Relaxed crystal structures

La2CO (R-3m), relaxed in r2SCAN:
{"group": "R-3m", "cell": {"a": 3.816, "c": 18.388}, "sites": [["C", "3a", 0, 0, 0], ["O", "3b", 0, 0, 0.5], ["La", "6c", 0, 0, 0.2509]]}

La2ZnO4 (P-3m1), relaxed in r2SCAN:
{"group": "P-3m1", "cell": {"a": 3.963, "c": 9.288}, "sites": [["La", "2d", "1/3", "2/3", 0.3325], ["O", "2d", "1/3", "2/3", 0.5937], ["O", "2c", 0, 0, 0.1876], ["Zn", "1a", 0, 0, 0]]}
